Relaxed point defects in YPdAg2 (Pmmn)

Each is one defect in a periodic cell, named by the atoms that it adds and removes. Nearby atoms may have rearranged, and its site needn't be the most stable one. Unless it was free, the lattice is the bulk crystal's, which may come from another functional.

One Y vacancy (Ag24Pd12Y11), relaxed in r2SCAN:
47
Lattice="4.9838 5.6187 5.4281 4.9838 5.6187 -5.4281 -14.9515 0 0" pbc="T T T"
Ag -1.234 5.637 -3.47
Ag -6.308 5.662 -3.514
Ag 3.841 5.664 -3.521
Ag -8.711 5.643 -1.983
Ag -3.755 5.557 -1.961
Ag -3.758 8.413 -1.957
Ag 6.268 8.421 -1.959
Ag 1.267 2.731 -1.867
Ag -8.723 2.795 -1.923
Ag -3.714 2.804 -1.938
Ag 1.293 5.587 -1.948
Ag 1.243 8.448 -1.938
Pd -11.216 1.433 -0.89
Pd -6.218 1.401 -0.92
Pd -1.213 1.417 -0.872
Pd -6.224 7.032 -0.941
Pd -1.243 7.043 -0.913
Pd 3.758 7.028 -0.945
Y -11.191 4.234 -0.697
Y -6.245 4.204 -0.688
Y -1.21 4.237 -0.699
Y 3.766 9.83 -0.682
Y -6.112 9.866 -0.717
Y -1.387 9.878 -0.728
Ag -13.683 1.323 0.576
Y -8.728 1.39 0.718
Y -3.704 1.39 0.715
Y -8.71 6.979 0.744
Y -3.731 6.993 0.714
Y 1.259 7.012 0.711
Pd -3.702 4.189 0.921
Pd 1.268 4.181 0.899
Pd 1.192 9.831 0.887
Pd -3.745 9.778 1.026
Pd 6.302 9.799 0.991
Pd -8.738 4.204 1.058
Ag -11.271 2.788 1.919
Ag -1.142 2.776 1.925
Ag -1.238 8.419 1.938
Ag -6.234 2.799 1.957
Ag -6.223 5.63 1.955
Ag -1.228 5.626 1.979
Ag 3.74 5.636 1.962
Ag -6.227 8.411 1.958
Ag 3.764 8.413 1.975
Ag -3.771 5.579 3.512
Ag 1.292 5.587 3.488

One Pd vacancy (Ag24Pd11Y12), relaxed in r2SCAN:
47
Lattice="4.9838 5.6187 5.4281 4.9838 5.6187 -5.4281 -14.9515 0 0" pbc="T T T"
Ag -6.234 5.638 -3.478
Ag -1.248 5.633 -3.49
Ag 3.745 5.631 -3.488
Ag -8.725 2.827 -1.953
Ag -3.732 2.823 -1.957
Ag 1.243 2.822 -1.986
Ag -8.728 5.606 -1.957
Ag -3.734 5.601 -1.953
Ag 1.248 5.607 -1.986
Ag 6.225 8.451 -1.967
Ag -3.718 8.439 -1.948
Ag 1.232 8.443 -1.939
Pd -11.237 1.43 -0.915
Pd -6.232 1.401 -0.936
Pd -1.218 1.431 -0.92
Pd -6.227 7.027 -0.936
Pd -1.222 6.998 -0.915
Pd 3.71 6.997 -0.92
Y -6.23 4.214 -0.705
Y -1.247 4.213 -0.705
Y 3.739 4.215 -0.705
Y -1.246 9.833 -0.699
Y 3.734 9.827 -0.713
Y 8.726 9.839 -0.713
Y -8.726 1.402 0.698
Y -3.732 1.404 0.677
Y 1.246 1.424 0.711
Y -3.733 7.026 0.698
Y 1.246 7.004 0.711
Y 6.224 7.025 0.677
Pd -8.723 4.215 0.923
Pd -3.736 4.214 0.923
Pd 1.238 9.805 0.929
Pd 6.23 9.833 0.913
Pd -3.73 9.86 0.929
Ag -6.225 2.79 1.95
Ag -6.235 5.638 1.95
Ag -6.228 8.414 1.938
Ag 3.731 8.416 1.94
Ag -11.204 2.798 1.956
Ag -1.259 2.786 1.96
Ag -1.256 5.63 1.956
Ag 3.751 5.642 1.96
Ag -1.241 8.409 1.95
Ag -8.708 5.604 3.489
Ag -3.757 5.608 3.48
Ag 1.251 5.596 3.461

One Ag vacancy (Ag23Pd12Y12), relaxed in r2SCAN:
47
Lattice="4.9838 5.6187 5.4281 4.9838 5.6187 -5.4281 -14.9515 0 0" pbc="T T T"
Ag -6.239 5.637 -3.471
Ag -1.249 5.633 -3.495
Ag 3.747 5.636 -3.479
Ag -8.729 2.811 -1.959
Ag -3.736 2.822 -1.95
Ag -8.723 5.609 -1.962
Ag -3.727 5.596 -1.959
Ag 1.248 2.815 -1.941
Ag 1.23 5.612 -1.931
Ag 1.25 8.45 -1.941
Ag -3.744 8.453 -1.948
Pd -11.226 1.407 -0.931
Pd -6.225 1.391 -0.931
Pd -1.239 1.396 -0.927
Pd -6.202 7.009 -0.936
Pd -1.246 7.023 -0.935
Pd 3.708 7.006 -0.943
Y -11.208 4.208 -0.694
Y -6.242 4.202 -0.699
Y -1.243 4.214 -0.69
Y -1.254 9.84 -0.698
Y 3.807 9.803 -0.716
Y 8.661 9.808 -0.719
Y 6.228 7.085 0.608
Y -8.726 1.41 0.702
Y -3.732 1.407 0.698
Y -3.736 7.027 0.702
Y 1.245 7.025 0.718
Y 1.243 1.449 0.754
Pd -8.718 4.244 0.935
Pd -3.753 4.222 0.93
Pd -3.767 9.849 0.908
Pd 1.268 9.833 0.913
Pd 1.252 4.222 0.99
Pd 6.237 9.855 1.004
Ag -6.236 8.411 1.944
Ag -1.249 8.412 1.948
Ag -11.219 2.796 1.957
Ag -6.23 2.796 1.954
Ag -1.241 2.794 1.957
Ag -6.248 5.643 1.95
Ag -1.232 5.625 1.959
Ag 3.74 5.632 1.951
Ag 3.747 8.411 1.954
Ag 1.252 5.537 3.484
Ag -8.738 5.622 3.487
Ag -3.726 5.593 3.489
